Relaxed surfaces of CuLuO2 (R-3m)

Miller indices refer to the conventional cell with roughly a = 3.4 Å, c = 17.1 Å. A slab's termination, or an adsorbate's site, needn't be the most stable one. Unless it was free, the lattice is the bulk crystal's, which may come from another functional.

A (01-12) slab (6 Cu, 6 Lu and 12 O atoms), relaxed in r2SCAN+rVV10:
24
Lattice="3.4339 0 0 0 6.0553 0 0 0 30.4858" pbc="T T F"
O 0 2.477 7.885
Lu 1.717 1.36 8.445
Cu 0 4.19 8.428
O 0 5.955 8.841
O 1.717 1.41 10.576
Lu 0 0.039 11.053
Cu 1.717 3.131 11.162
O 1.717 4.861 11.699
O 0 0.487 13.25
Cu 0 2.221 13.789
Lu 1.717 5.276 13.884
O 0 3.934 14.396
O 1.717 5.469 16.09
Lu 0 4.127 16.602
Cu 1.717 1.126 16.697
O 1.717 2.861 17.236
O 0 4.542 18.787
Cu 0 0.217 19.324
Lu 1.717 3.308 19.433
O 0 1.937 19.91
O 1.717 3.448 21.645
Lu 0 1.987 22.04
Cu 1.717 5.212 22.057
O 1.717 0.87 22.601

A (01-12) slab (8 Cu, 8 Lu and 16 O atoms), relaxed in r2SCAN+rVV10 with the first 8 atoms held:
32
Lattice="3.4339 0 0 0 6.0553 0 0 0 36.1058" pbc="T T F"
O 1.717 5.516 16.05
Cu 1.717 1.187 16.648
Lu 0 4.214 16.648
O 1.717 2.913 17.246
O 0 4.543 18.86
Cu 0 0.213 19.458
Lu 1.717 3.241 19.458
O 0 1.939 20.056
O 0 2.468 7.881
Lu 1.717 1.348 8.442
Cu 0 4.181 8.426
O 0 5.945 8.842
O 1.717 1.401 10.573
Lu 0 0.039 11.056
Cu 1.717 3.124 11.145
O 1.717 4.851 11.681
O 0 0.456 13.259
Cu 0 2.182 13.842
Lu 1.717 5.222 13.868
O 0 3.902 14.441
O 1.717 3.553 21.665
Lu 0 2.233 22.238
Cu 1.717 5.273 22.264
O 1.717 0.944 22.847
O 0 2.605 24.425
Cu 0 4.332 24.961
Lu 1.717 1.361 25.05
O 0 6.054 25.532
O 1.717 1.51 27.264
Lu 0 0.052 27.664
Cu 1.717 3.275 27.68
O 1.717 4.988 28.224
